Relaxed structures: Ir3Rh on amorphous SiO2

The learned potential PET-MAD made the oxide and the electrode by melting and quenching. DFT then relaxed the atoms toward forces of 0.1 eV/Å.

A periodic stack of oxide and electrode (Ir65O68Rh21Si34), relaxed in r2SCAN:
188
Lattice="10.5 0 0 0 10.5 0 0 0 26.2954" pbc="T T T"
O 1.198 2.922 0.047
Si 4.895 0.964 0.172
Si 1.736 7.058 0.189
O 4.401 9.912 0.21
O 1.285 5.503 0.331
O 5.919 7.751 0.267
O 3.624 1.916 0.411
O 7.82 3.039 0.578
Si 4.431 8.338 0.61
O 8.368 8.789 0.608
Si 2.268 2.404 1.124
Si 7.266 7.756 1.176
O 6.065 1.168 1.259
O 8.007 6.297 1.303
O 1.287 8.1 1.342
Si 7.411 1.936 1.745
O 1.577 1.185 1.913
O 8.572 0.825 2.032
O 2.634 3.565 2.2
O 4.184 8.235 2.205
O 6.771 8.101 2.673
Si 8.297 5.75 2.789
Si 1.05 8.538 2.906
O 10.015 9.128 2.907
O 9.387 4.51 3.033
O 7.046 2.604 3.185
Si 9.216 0.001 3.302
Si 5.306 8.431 3.339
Si 1.409 0.881 3.498
O 6.923 5.408 3.592
O 1.501 7.16 3.643
O 1.889 9.804 3.568
O 4.54 2.781 3.842
Si 3.052 3.37 3.754
O 5.466 9.975 3.786
O 9.145 6.69 3.872
O 10.359 0.959 3.959
O 2.148 2.095 4.324
O 2.972 4.854 4.448
O 8.075 10.201 4.397
Si 6.015 2.612 4.451
Si 9.721 5.262 4.501
O 4.926 7.536 4.611
Si 1.985 6.141 4.825
Si 6.56 10.274 4.96
Si 7.074 5.16 5.219
O 0.644 5.265 5.175
O 6.236 1.3 5.375
O 6.183 3.848 5.489
O 8.623 4.759 5.582
O 2.452 7.102 6.018
O 6.713 6.458 6.07
O 6.351 9.118 6.083
Si 5.563 7.638 6.157
Rh 3.559 3.788 7.351
Rh 1.646 1.652 7.585
Rh 3.845 7.001 7.606
Rh 1.215 7.908 7.633
Rh 10.167 10.266 8.055
Rh 9.661 6.34 8.333
Rh 8.681 1.927 8.385
Ir 1.683 5.397 8.411
Ir 4.055 1.196 8.502
Ir 8.118 8.618 8.619
Ir 6.521 0.324 8.788
Ir 5.572 3.388 8.878
Rh 10.36 3.825 9.038
Ir 7.854 4.517 8.983
Ir 6.108 6.918 9.014
Ir 2.03 9.998 9.003
Ir 4.474 9.097 9.098
Ir 2.572 3.07 9.538
Ir 4.013 5.289 9.563
Ir 0.461 1.503 9.868
Rh 2.379 7.45 9.874
Ir 10.388 8.415 9.87
Ir 8.725 0.09 10.283
Ir 7.191 2.236 10.467
Rh 8.319 6.83 10.505
Rh 0.316 5.835 10.644
Ir 6.609 8.943 10.712
Ir 5 0.601 10.851
Ir 6.322 5.123 11.028
Ir 4.621 7.18 11.242
Rh 4.55 3.285 11.376
Rh 8.779 4.304 11.418
Ir 3.005 9.363 11.449
Ir 0.946 3.469 11.586
Ir 2.586 1.423 11.66
Ir 0.471 10.292 11.786
Ir 2.521 5.594 11.959
Ir 9.359 1.88 12.137
Ir 0.906 7.801 12.29
Rh 8.865 8.872 12.43
Ir 7.195 0.45 12.452
Ir 6.807 7.147 12.674
Ir 6.79 3.062 12.856
Ir 9.288 6.334 12.915
Rh 5.179 9.255 12.947
Ir 4.833 5.393 13.245
Ir 4.714 1.425 13.343
Ir 2.936 3.41 13.425
Ir 3.229 7.572 13.441
Ir 9.989 3.988 13.658
Ir 0.89 1.686 13.883
Ir 2.8 10.114 13.97
Ir 1.106 6.135 14.226
Ir 0.149 9.621 14.203
Ir 7.367 9.165 14.623
Ir 7.331 1.36 14.938
Rh 5.188 3.449 14.938
Ir 7.421 6.464 14.95
Ir 7.671 3.966 15.058
Ir 5.05 10.291 15.342
Ir 3.126 1.765 15.507
Ir 1.42 3.846 15.546
Ir 9.699 2.588 15.774
Ir 4.757 5.875 15.761
Ir 9.668 5.405 15.857
Ir 3.567 8.14 15.923
Ir 0.873 7.982 16.004
Ir 9.316 0.103 16.121
Ir 1.504 10.456 16.395
Ir 8.795 8.023 16.518
Rh 6.075 7.862 16.654
Ir 2.378 5.988 16.773
Ir 5.328 1.728 17.122
Ir 3.7 3.868 17.061
Ir 6.948 10.191 17.063
Ir 6.208 4.187 17.24
Ir 7.818 2.109 17.505
Ir 7.816 5.979 17.65
Rh 4.204 9.917 17.646
Rh 0.029 1.541 17.979
Rh 2.738 1.631 18.016
Ir 9.425 4.016 18.018
Ir 0.025 6.532 18.005
Ir 1.346 3.864 18.08
Ir 10.378 9.311 18.054
Rh 2.191 8.317 18.159
O 2.814 9.219 20.256
O 2.875 1.614 20.385
O 4.161 4.137 20.38
O 4.533 6.892 20.539
O 7.361 10.478 20.484
O 9.435 8.709 20.682
O 5.344 1.866 20.923
Si 2.454 0.173 21.036
Si 4.071 8.39 20.989
O 5.1 9.651 20.991
Si 3.951 2.68 21.082
O 0.848 0.16 21.152
Si 6.029 0.467 21.285
Si 4.435 5.446 21.335
Si 8.092 9.365 21.406
Si 10.375 9.543 21.778
O 7.027 8.356 22.108
O 5.742 5.017 22.261
O 3.15 5.5 22.343
O 3.212 0.174 22.485
O 3.521 8.142 22.494
O 9.051 10.167 22.501
O 3.395 2.955 22.596
O 6.565 0.679 22.807
O 0.682 8.629 22.813
Si 3.097 4.322 23.471
Si 3.616 9.422 23.482
Si 6.427 8.233 23.645
Si 5.788 5.236 23.913
O 5.737 6.839 23.959
O 5.183 9.299 23.969
O 7.869 2.53 24.235
O 1.683 4.348 24.245
Si 6.919 1.223 24.288
Si 0.916 8.827 24.408
O 4.391 4.572 24.454
O 7.811 8.333 24.467
O 2.409 9.487 24.572
O 7.045 4.788 24.847
O 5.489 1.439 25.027
O 0.97 7.39 25.093
O 10.167 9.616 25.079
O 7.765 0.242 25.248
O 9.67 4.249 25.339
Si 8.133 3.667 25.377
Si 8.591 9.386 25.418
Si 0.788 4.301 25.623
O 3.33 7.354 26.233

A periodic stack of oxide and electrode (Ir65O68Rh21Si34), relaxed in r2SCAN:
188
Lattice="10.5 0 0 0 10.5 0 0 0 27.2833" pbc="T T T"
O 2.316 1.077 0.201
O 1.395 4.667 0.684
O 3.925 9.575 1.007
O 8.738 8.634 1.098
Si 5.328 8.824 1.235
Si 9.739 7.364 1.255
Si 2.878 0.223 1.427
O 8.94 5.948 1.392
O 6.493 9.924 1.427
O 8.719 0.706 1.909
O 0.339 2.423 1.939
Si 7.988 9.765 2.023
O 1.604 9.924 2.017
Si 1.11 3.865 2.094
O 3.631 1.286 2.377
O 8.521 3.41 2.417
O 5.176 7.833 2.528
Si 9.387 2.017 2.598
O 0.122 7.781 2.559
Si 9.047 4.935 2.665
O 2.469 3.574 2.898
O 0.137 4.793 3.001
Si 1.35 8.7 3.048
O 2.621 7.691 3.133
O 7.785 9.255 3.544
Si 3.242 2.308 3.554
Si 4.073 8.111 3.703
O 8.305 5.792 3.778
O 9.611 1.569 4.146
O 4.561 2.977 4.214
O 4.097 9.683 4.164
O 1.114 9.459 4.46
O 2.369 1.473 4.632
O 7.253 3.031 4.815
O 5.938 5.307 4.785
Si 5.776 3.68 4.953
Si 7.43 5.966 5.105
Si 7.501 9.145 5.141
O 4.338 7.62 5.26
Si 1.748 0.161 5.366
O 7.491 7.542 5.5
Si 9.467 1.011 5.668
O 6.076 9.726 5.712
Si 4.452 9.242 5.812
O 8.641 10.106 5.79
O 0.479 0.71 6.22
O 8.133 4.992 6.219
O 2.92 9.961 6.325
Si 7.697 3.377 6.467
O 8.796 2.162 6.607
O 5.859 3.345 6.591
Ir 3.857 6.611 7.797
Ir 4.964 4.195 8.231
Ir 5.264 9.059 8.154
Ir 2.302 4.283 8.255
Ir 2.479 8.903 8.272
Ir 7.58 4.375 8.747
Ir 1.455 6.558 8.727
Rh 10.259 4.621 8.787
Ir 6.212 6.613 8.985
Rh 10.298 8.538 9.036
Ir 7.764 8.795 8.988
Ir 8.725 6.516 9.44
Ir 6.443 0.431 9.55
Ir 9.143 0.353 9.489
Rh 1.212 0.235 9.598
Ir 3.838 0.181 9.717
Ir 1.007 2.668 9.747
Ir 3.625 2.707 9.764
Ir 6.153 2.834 10.088
Rh 3.73 5.461 10.05
Ir 4.15 7.999 10.084
Ir 8.763 2.765 10.227
Ir 1.761 8.047 10.731
Rh 5.604 6.46 11.517
Rh 7.813 8.097 11.512
Rh 5.517 9.5 11.503
Ir 7.943 5.263 11.595
Ir 7.931 0.292 11.693
Ir 10.36 4.096 11.705
Ir 10.183 6.698 11.705
Ir 10.168 9.333 11.72
Rh 10.362 1.42 11.781
Rh 2.04 5.558 11.923
Ir 4.471 1.399 12.029
Ir 2.219 2.801 12.001
Ir 2.133 10.456 11.966
Ir 4.552 4.063 12.085
Rh 6.849 2.758 12.533
Ir 1.516 8.025 13.308
Rh 3.871 6.58 13.536
Ir 3.893 9.459 13.585
Ir 6.223 0.299 13.736
Rh 6.223 5.243 13.707
Ir 6.125 8.059 13.669
Rh 8.447 6.716 13.798
Ir 8.608 1.461 13.942
Ir 8.63 4.088 13.891
Ir 8.458 9.328 13.859
Ir 0.45 2.804 14.029
Ir 0.336 5.566 14
Ir 0.358 10.491 14.009
Ir 2.739 1.404 14.158
Ir 2.756 4.135 14.224
Ir 5.091 2.771 14.504
Ir 10.257 7.997 15.354
Ir 2.135 6.653 15.551
Ir 2.134 9.385 15.589
Rh 4.439 8.026 15.712
Ir 4.469 0.363 15.808
Ir 4.542 5.19 15.8
Ir 6.776 6.71 15.907
Ir 6.773 9.333 15.936
Ir 6.923 1.483 15.992
Ir 6.96 4.083 15.981
Ir 9.164 5.527 16.123
Ir 9.203 10.482 16.129
Ir 9.285 2.751 16.184
Rh 1.06 1.398 16.279
Ir 1.034 4.188 16.304
Ir 3.337 2.788 16.571
Ir 8.549 8.055 17.445
Ir 0.49 6.63 17.626
Ir 0.449 9.28 17.651
Rh 2.833 0.18 17.848
Ir 2.867 5.382 17.789
Ir 2.697 8.01 17.786
Ir 5.209 1.446 17.999
Rh 5.197 4.078 18.02
Ir 5.074 6.696 17.996
Ir 5.059 9.341 18.014
Rh 7.51 2.707 18.243
Ir 7.463 5.623 18.153
Ir 7.462 10.483 18.18
Rh 9.812 1.198 18.295
Rh 9.77 4.244 18.287
Rh 6.824 8.025 19.254
O 9.715 3.965 20.39
O 1.496 2.751 20.919
O 3.986 1.613 21.179
O 5.16 6.312 21.245
O 9.76 1.331 21.371
Si 10.452 2.801 21.353
O 9.47 9.015 21.481
Si 2.935 2.812 21.644
O 3.576 4.272 21.665
Si 9.274 4.873 21.732
O 7.662 4.869 21.779
O 9.793 6.385 21.992
Si 6.545 6.009 22.108
O 7.388 7.394 22.173
Si 9.601 10.462 22.263
Si 4.245 5.538 22.408
Si 8.978 7.743 22.382
O 10.119 3.787 22.641
Si 3.847 0.945 22.687
O 3.075 10.024 22.751
O 2.79 2.155 23.146
O 0.447 10.371 23.152
O 8.226 10.472 23.159
O 5.622 5.353 23.325
O 3.089 6.238 23.263
O 5.175 0.998 23.595
Si 1.817 9.801 23.784
O 9.092 8.197 23.957
O 1.701 8.236 24.158
Si 8.093 9.419 24.433
O 9.195 2.361 24.58
Si 2.752 7.084 24.615
O 6.679 8.674 24.711
O 2.159 0.138 25.104
O 4.138 7.805 25.06
Si 5.228 1.186 25.225
O 6.677 1.81 25.628
Si 8.285 1.538 25.705
O 3.929 2.051 25.683
O 1.203 2.531 25.672
O 2.078 6.106 25.727
Si 5.368 8.648 25.683
O 8.484 10.403 25.674
Si 10.168 3.036 25.763
O 10.296 4.654 25.92
O 5.023 10.219 25.866
Si 2.405 1.49 25.951
Si 0.87 5.614 26.73
O 9.165 2.293 26.892
O 5.66 8.014 27.145
O 0.208 7.017 27.259

A periodic stack of oxide and electrode (Ir65O68Rh21Si34), relaxed in r2SCAN:
188
Lattice="10.5 0 0 0 10.5 0 0 0 27.5824" pbc="T T T"
O 0.254 2.044 0.186
Si 2.488 5.226 0.177
Si 0.975 9.44 0.213
O 0.369 7.986 0.484
Si 10.278 6.5 0.633
O 0.973 5.409 0.743
O 3.341 4.336 1.245
Si 3.406 2.702 1.321
O 5.899 8.207 1.281
O 0.864 10.381 1.526
Si 0.655 1.491 1.67
O 9.24 6.543 1.854
O 4.69 2.073 2.05
O 2.055 2.195 2.072
O 6.52 0.119 2.361
Si 6.34 9.002 2.623
O 9.966 1.782 2.733
Si 5.746 1.383 3.059
O 7.785 8.402 3.136
Si 8.879 7.187 3.288
O 5.023 8.807 3.592
O 6.642 2.598 3.657
O 10.344 7.444 4.013
O 2.627 10.434 4.072
O 8.157 6.036 4.151
Si 9.828 2.277 4.277
O 9.802 3.901 4.284
O 5.051 0.697 4.358
Si 4.135 9.852 4.48
O 4.084 4.152 4.612
O 1.889 5.676 4.932
O 0.676 1.725 4.961
O 8.492 1.802 5.125
Si 8.918 4.99 5.117
Si 7.121 2.757 5.222
Si 1.988 0.869 5.273
Si 0.678 6.729 5.255
Si 3.363 5.32 5.577
O 3.174 1.822 5.789
Si 4.2 3.046 5.842
O 7.708 4.165 5.794
O 3.821 9.232 5.937
O 9.982 5.863 6.019
O 5.746 2.588 6.11
O 4.147 6.571 6.119
O 1.346 7.89 6.122
O 1.562 10.359 6.475
O 3.424 4.142 6.831
Si 2.428 8.928 6.809
Ir 9.823 2.037 8.114
Rh 4.479 6.891 8.152
Rh 9.569 7.418 8.325
Ir 6.128 9.778 8.3
Rh 6.958 7.315 8.402
Rh 0.991 0.284 8.565
Ir 7.712 0.981 8.783
Rh 3.201 4.618 8.877
Ir 2.651 8.702 9.058
Ir 0.451 4.026 9.266
Ir 4.233 0.538 9.528
Ir 2.332 2.249 9.556
Ir 5.981 4.976 9.628
Ir 8.512 5.749 9.794
Ir 1.419 6.394 9.806
Ir 8.361 3.221 9.907
Ir 8.264 9.188 9.898
Ir 4.913 8.638 10.142
Ir 0.307 8.666 10.055
Ir 5.847 2.374 10.292
Rh 10.473 1.773 10.604
Ir 3.984 6.344 10.631
Ir 1.908 0.045 11.03
Ir 6.738 7.109 10.999
Rh 2.209 4.327 11.241
Ir 7.87 1.121 11.327
Ir 10.29 5.152 11.537
Ir 3.597 1.911 11.789
Ir 4.771 4.216 11.821
Ir 9.287 7.498 11.826
Rh 2.28 8.063 11.836
Ir 5.385 0.035 11.854
Ir 7.384 4.619 11.958
Ir 9.917 10.125 12.033
Ir 7.501 9.212 12.518
Ir 9.359 2.957 12.691
Rh 4.828 8.11 12.756
Ir 1.069 1.524 13.015
Rh 6.006 2.327 13.091
Ir 3.136 5.846 13.12
Rh 6.983 6.817 13.515
Ir 3.378 10.337 13.522
Ir 0.723 6.832 13.56
Ir 0.976 4.14 13.677
Ir 8.236 0.844 13.883
Ir 9.123 5.391 13.92
Ir 3.34 3.304 14.021
Ir 0.89 9.521 13.989
Ir 5.402 4.883 14.257
Rh 9.021 8.075 14.464
Ir 5.992 9.883 14.484
Ir 2.862 7.934 14.623
Ir 7.706 3.348 14.718
Ir 10.144 2.244 15.081
Ir 4.829 1.554 15.209
Ir 2.137 1.243 15.431
Ir 5.382 7.511 15.426
Ir 3.228 5.522 15.711
Ir 9.622 10.224 15.764
Ir 0.47 5.338 15.946
Ir 7.274 5.686 15.854
Ir 0.7 7.966 16.066
Ir 3.86 9.833 16.191
Ir 7.195 1.064 16.268
Ir 7.404 8.847 16.506
Ir 5.947 3.545 16.572
Ir 3.377 3.074 16.716
Ir 8.958 3.894 17.047
Ir 9.13 6.814 17.166
Ir 0.943 3.114 17.287
Ir 2.977 7.591 17.337
Rh 1.216 10.359 17.391
Ir 9.496 1.412 17.659
Ir 4.902 5.95 17.662
Rh 4.963 1.224 17.777
Rh 5.274 8.498 17.954
Ir 2.522 5.065 18.145
Ir 9.445 9.285 18.145
Ir 7.197 5.179 18.436
Rh 7.236 2.52 18.52
Rh 0.084 5.284 18.584
Ir 0.895 7.805 18.609
Rh 7.127 10.313 18.6
Rh 3.305 9.987 18.691
Rh 4.859 3.738 18.895
Rh 7.479 7.685 18.853
O 7.517 1.185 20.507
O 9.883 2.497 20.708
Si 9.15 1.088 21.049
O 10.182 10.328 21.065
O 0.136 7.643 21.208
O 0.576 4.901 21.33
Si 10.301 3.544 21.858
O 6.009 10.253 22.048
Si 6.935 1.086 22.107
Si 0.654 6.354 22.091
Si 10.379 9.043 22.052
O 8.507 1.116 22.576
O 2.131 6.739 22.649
O 9.002 4.072 22.705
O 8.978 8.893 22.847
O 0.711 2.689 22.906
O 3.908 8.694 22.946
O 1.213 9.156 23.01
O 6.129 2.125 23.069
Si 5.261 9.5 23.301
O 10.14 6.296 23.362
Si 2.451 8.144 23.43
O 6.457 8.52 23.843
Si 9.37 5.01 23.989
Si 8.026 8.917 24.143
O 4.818 0.217 24.301
Si 5.4 1.738 24.493
Si 0.524 2.733 24.52
O 8.074 5.44 24.845
O 7.956 10.389 24.792
O 4.33 2.869 24.892
O 10.486 4.225 24.875
O 2.492 7.89 25.034
O 9.945 1.734 25.162
O 1.895 2.265 25.192
O 8.664 7.944 25.242
O 6.368 1.647 25.786
Si 3.118 2.952 25.965
Si 8.218 6.593 25.991
Si 7.343 0.431 26.192
O 2.65 4.455 26.332
O 4.726 8.261 26.369
Si 3.157 8.008 26.515
O 0.158 10.168 26.602
Si 9.987 1.139 26.658
O 6.885 6.924 26.821
O 9.421 6.098 26.918
O 6.73 9.669 26.95
O 8.465 1.031 27.166
Si 6.06 8.25 27.264
O 2.504 9.252 27.314
O 3.451 2.18 27.351
O 3.031 6.704 27.457

A periodic stack of oxide and electrode (Ir65O68Rh21Si34), relaxed in r2SCAN:
188
Lattice="10.5 0 0 0 10.5 0 0 0 26.5558" pbc="T T T"
O 3.012 9.018 0.042
Si 6.92 4.31 0.127
O 5.602 5.232 0.225
O 10.056 3.058 0.592
O 8.232 5.033 0.728
Si 4.126 5.673 0.715
O 7.784 9.227 0.779
O 6.73 2.959 0.99
O 2.074 2.456 1.135
O 0.236 5.533 1.23
Si 9.582 4.408 1.359
O 4.124 7.098 1.495
Si 3.022 8.291 1.509
O 3.514 4.57 1.712
O 1.562 7.706 1.838
O 4.513 2.144 1.997
Si 3.181 3.05 2.144
Si 8.627 9.02 2.138
O 9.443 7.627 2.171
Si 0.328 6.785 2.268
O 9.657 10.244 2.324
Si 6.019 2.579 2.387
O 3.37 9.379 2.632
O 9.368 4.123 2.948
O 6.909 1.45 3.14
O 7.529 9.135 3.337
O 5.894 3.842 3.432
O 0.766 1.329 3.537
O 2.651 3.055 3.672
O 0.49 6.062 3.721
O 6.932 6.59 3.676
Si 10.202 0.143 3.805
Si 3.891 9.598 4.133
Si 10.101 4.796 4.25
Si 6.653 8.119 4.198
O 4.394 0.634 4.267
O 5.139 8.576 4.385
Si 1.453 2.392 4.546
Si 7.564 1.415 4.643
O 0.109 9.357 4.646
O 9.027 0.851 4.688
O 0.472 3.637 4.975
Si 6.163 3.726 5.037
O 7.575 2.939 5.196
O 8.96 5.454 5.215
Si 7.513 6.129 5.159
O 2.779 9.452 5.289
O 6.547 0.621 5.663
Si 5.01 1.177 5.665
O 5.002 2.8 5.693
O 7.373 7.716 5.682
O 1.907 1.516 5.837
O 6.364 5.152 5.759
Si 2.427 0.053 6.488
Rh 10.377 9.588 6.638
O 4.056 0.559 6.811
Rh 7.947 8.773 7.556
Ir 10.208 7.824 8.35
Ir 1.682 9.76 8.53
Ir 2.135 4.311 8.588
Ir 1.938 6.891 8.747
Ir 6.419 7.057 8.826
Ir 1.082 1.906 8.893
Ir 4.379 3.089 8.869
Ir 6.601 4.423 8.898
Ir 4.271 5.711 8.879
Rh 4.125 0.491 8.964
Rh 8.853 2.995 8.956
Ir 4.088 8.368 8.961
Ir 9.643 10.319 9
Ir 6.61 1.702 9.075
Ir 8.883 5.688 9.178
Ir 6.358 9.632 9.312
Ir 0.214 4.123 10.242
Ir 8.362 8.169 10.184
Ir 2.576 2.996 10.842
Ir 0.14 6.752 10.755
Rh 2.08 0.389 10.95
Ir 10.048 1.559 10.902
Rh 2.491 5.628 10.987
Ir 2.233 8.29 10.955
Ir 4.985 1.759 11.105
Ir 7.251 3.201 11.094
Ir 4.86 4.414 11.124
Ir 7.104 5.945 11.132
Rh 7.646 0.519 11.211
Rh 4.769 7.115 11.184
Rh 4.518 9.716 11.197
Ir 10.346 9.431 11.442
Ir 6.712 8.617 12.229
Ir 9.089 4.836 12.307
Ir 0.698 3.291 12.676
Ir 9.001 7.461 12.693
Rh 3.205 1.615 13.003
Rh 8.713 2.309 13.042
Ir 3.11 6.957 13.153
Ir 2.729 9.603 13.236
Ir 5.788 0.369 13.312
Ir 0.604 0.75 13.253
Ir 5.54 3.059 13.322
Ir 3.121 4.307 13.263
Ir 5.448 5.675 13.277
Ir 0.719 6.001 13.319
Ir 8.588 10.187 13.542
Ir 0.445 8.65 13.954
Ir 4.901 8.572 14.227
Ir 7.435 4.405 14.419
Ir 7.169 7.164 14.425
Ir 10.004 4.197 14.809
Rh 1.724 2.599 14.978
Ir 7.026 1.763 15.21
Rh 9.649 1.477 15.306
Rh 4.339 1.773 15.263
Ir 4.117 5.796 15.421
Ir 9.6 6.793 15.375
Ir 2.564 8.055 15.424
Ir 6.932 9.65 15.457
Ir 1.631 10.466 15.609
Rh 1.576 5.608 15.743
Ir 9.56 9.455 16.053
Ir 5.736 3.747 16.316
Ir 4.335 9.897 16.447
Ir 5.673 7.577 16.586
Ir 8.465 3.401 16.738
Ir 7.399 5.713 16.67
Ir 3.173 3.873 16.818
Ir 0.62 3.525 17.187
Ir 0.727 7.675 17.272
Ir 2.911 1.461 17.421
Rh 8.205 0.875 17.484
Ir 5.622 1.408 17.484
Ir 0.279 1.139 17.587
Ir 8.24 7.922 17.58
Rh 9.708 5.574 17.713
Rh 4.787 5.577 17.913
Rh 3.37 7.771 17.872
Ir 6.43 9.586 18.11
Rh 1.888 5.565 18.289
Ir 1.848 9.768 18.269
Ir 9.867 9.524 18.652
Rh 4.173 10.314 18.996
O 4.583 4.286 19.651
O 7.129 3.48 20.473
O 2.234 2.499 20.61
O 9.953 3.592 20.622
Si 3.356 3.723 20.664
O 2.084 4.812 20.837
Si 5.739 4.228 20.863
O 9.993 9.519 21.044
Si 1.015 3.537 21.129
O 8.67 1.391 21.17
Si 8.517 3.007 21.208
O 8.133 7.348 21.326
O 6.043 5.732 21.362
O 4.562 3.512 21.805
Si 9.35 0.244 22.047
Si 9.188 8.37 21.974
Si 6.936 6.729 22.259
O 0.843 3.265 22.715
O 8.226 3.409 22.741
O 8.396 9.608 22.744
O 6.106 7.968 22.882
O 10.142 7.576 23.011
O 10.274 0.846 23.232
O 7.619 5.888 23.453
O 1.826 5.39 23.668
Si 0.8 4.197 24.023
Si 8.224 4.475 23.953
O 4.351 9.739 24.141
O 2.742 7.732 24.231
Si 5.728 8.813 24.209
O 9.776 4.649 24.356
Si 10.329 7.931 24.602
O 0.603 9.35 24.685
Si 10.469 0.323 24.78
Si 2.141 6.395 24.879
O 6.837 9.721 24.891
O 7.28 3.939 25.141
Si 3.665 8.656 25.17
O 8.877 8.096 25.28
O 1.423 3.609 25.377
O 0.675 6.846 25.426
O 5.09 7.823 25.357
O 9.053 0.248 25.545
O 0.916 1.197 25.71
Si 8.128 9.45 25.785
O 3.11 5.818 26.012
Si 0.982 2.577 26.536

A periodic stack of oxide and electrode (Ir65O68Rh21Si34), relaxed in r2SCAN:
188
Lattice="10.5 0 0 0 10.5 0 0 0 27.2675" pbc="T T T"
O 4.861 4.117 0.105
Si 10.411 5.739 0.25
O 0.396 1.442 0.463
Si 10.004 2.817 0.516
O 6.368 9.947 0.507
O 3.802 7.901 0.745
O 0.15 4.248 0.847
O 10.439 9.347 0.88
O 9.935 6.757 1.418
Si 4.767 4.892 1.5
O 8.795 2.67 1.617
O 6.018 5.986 1.63
O 3.321 5.564 1.761
Si 0.115 8.128 1.944
Si 3.135 7.176 2.011
Si 6.614 10.234 2.076
O 1.65 7.736 2.22
O 5.965 1.224 2.397
O 8.206 10.329 2.378
O 5.335 4.116 2.878
O 6.09 8.925 2.912
Si 8.678 3.234 3.123
Si 6.48 5.34 3.077
O 7.926 4.659 3.209
O 9.926 8.614 3.333
O 3.931 7.529 3.362
O 10.444 0.696 3.598
Si 9.253 10.061 3.575
O 3.77 1.911 3.745
O 10.187 3.353 3.721
Si 5.39 1.737 3.848
Si 5.387 7.889 3.942
O 7.957 2.13 4.092
O 6.271 6.523 4.156
Si 0.145 2.021 4.516
O 5.644 0.303 4.618
O 8.487 10.245 5.012
O 1.594 2.217 5.088
Si 3.039 1.593 5.156
O 5.767 2.695 5.152
O 5.095 8.488 5.443
O 3.168 10.476 5.411
Si 8.272 1.293 5.486
Si 4.724 10.031 5.696
O 9.751 1.877 5.888
O 3.733 2.348 6.432
O 7.287 1.539 6.722
Si 5.534 2.099 6.726
O 5.164 0.358 7.036
Rh 0.454 3.344 7.613
Ir 1.871 5.648 8.015
Ir 2.974 3.282 8.165
Ir 9.817 5.555 8.372
Ir 3.285 7.823 8.493
Ir 4.436 5.409 8.579
Ir 7.681 1.37 8.815
Ir 5.512 3.028 8.849
Ir 7.094 5.248 8.845
Ir 5.955 7.588 8.944
Ir 0.67 7.664 9.028
Ir 4.749 9.973 8.993
Rh 8.966 3.459 9.308
Ir 1.974 9.935 9.425
Ir 8.513 7.362 9.513
Ir 0.634 1.588 9.683
Rh 9.771 9.952 9.673
Ir 3.423 1.503 9.931
Ir 7.233 9.584 9.902
Ir 1.055 4.177 9.975
Ir 2.613 6.509 10.631
Ir 5.881 1.203 10.693
Rh 3.603 4.011 10.657
Rh 6.946 3.661 10.909
Ir 5.54 5.939 10.872
Ir 4.29 8.406 10.851
Ir 8.768 1.687 11.108
Ir 10.31 6.227 11.129
Rh 1.032 8.521 11.396
Ir 8.956 8.479 11.813
Ir 1.635 2.452 11.924
Ir 7.92 5.881 11.937
Rh 2.561 10.498 11.929
Ir 0.014 0.279 12.169
Ir 9.795 3.841 12.168
Rh 4.222 2.212 12.443
Ir 6.35 7.943 12.353
Ir 7.377 10.479 12.402
Ir 1.69 4.962 12.46
Ir 4.882 10.126 12.658
Rh 4.225 5.288 12.905
Rh 3.023 7.958 13.058
Ir 6.351 3.769 13.33
Rh 0.485 7.056 13.595
Ir 8.496 2.094 13.766
Ir 8.366 7.353 14.165
Rh 1.207 9.552 14.217
Rh 5.934 1.386 14.258
Rh 0.659 1.757 14.25
Ir 8.455 4.826 14.289
Rh 9.16 9.917 14.253
Ir 2.829 3.394 14.362
Ir 3.328 0.731 14.499
Ir 5.124 7.211 14.513
Ir 6.56 9.338 14.547
Rh 0.482 4.47 14.718
Ir 2.696 6.128 14.941
Ir 4.952 4.732 15.287
Ir 3.298 8.709 15.583
Ir 7.004 3.216 15.845
Ir 10.347 8.057 15.841
Ir 7.716 0.647 16.095
Ir 7.034 6.098 16.148
Ir 9.556 2.711 16.176
Ir 0 0.25 16.369
Ir 4.337 2.376 16.381
Ir 5.142 10.453 16.376
Ir 7.961 8.558 16.546
Ir 1.603 2.559 16.559
Ir 9.395 5.288 16.686
Ir 2.549 0.3 16.99
Ir 4.616 6.744 17.045
Ir 3.084 4.58 17.1
Ir 1.179 6.049 17.057
Ir 1.743 8.38 17.724
Rh 5.593 4.292 17.795
Ir 6.271 1.657 18.047
Rh 8.109 3.524 18.191
Ir 4.09 9.032 18.201
Ir 8.87 1.122 18.267
Ir 9.776 7.68 18.279
Ir 6.401 8.127 18.383
Rh 7.72 6.066 18.637
Ir 0.246 9.997 18.761
Rh 5.878 10.299 19.529
Rh 8.344 9.572 19.553
O 8.176 4.098 20.273
O 0.214 2.862 20.532
O 10.439 5.556 20.534
Si 9.762 4.114 20.874
O 1.241 0.343 21.389
O 1.217 7.942 21.492
Si 0.352 1.717 21.74
Si 0.604 6.438 21.78
O 9.35 1.16 21.895
Si 7.556 4.339 21.852
O 7.953 8.388 21.943
Si 8.614 10.029 21.889
O 7.332 5.915 22
Si 0.965 9.424 22.223
O 6.233 3.542 22.271
O 1.719 5.348 22.284
O 9.08 3.996 22.397
O 7.201 0.098 22.556
Si 8.267 7.046 22.746
O 9.844 6.636 22.76
O 9.951 9.47 22.757
O 1.135 2.684 22.873
O 3.602 3.54 22.975
Si 2.051 4.02 23.194
Si 5.111 3.142 23.42
O 1.928 9.56 23.517
O 5.337 1.556 23.695
Si 6.738 0.739 23.928
O 7.842 6.936 24.303
O 7.899 1.782 24.421
O 1.828 4.681 24.692
O 5.418 3.953 24.774
O 1.216 7.431 24.779
Si 1.586 9.024 24.998
O 6.648 10.178 25.146
Si 1.953 6.121 25.442
O 3.508 6.522 25.671
O 0.483 9.98 25.722
Si 7.959 6.582 25.866
O 2.915 9.098 25.906
Si 8.191 1.946 25.99
O 5.4 8.192 25.995
O 9.397 2.977 26.286
Si 6.048 4.045 26.251
O 6.898 5.42 26.279
O 9.378 5.923 26.294
Si 3.901 7.92 26.407
Si 6.628 9.147 26.394
O 6.863 2.674 26.606
O 7.825 8.051 26.588
O 8.745 0.531 26.669
O 1.371 6.097 26.95
Si 10.279 0.051 27.073
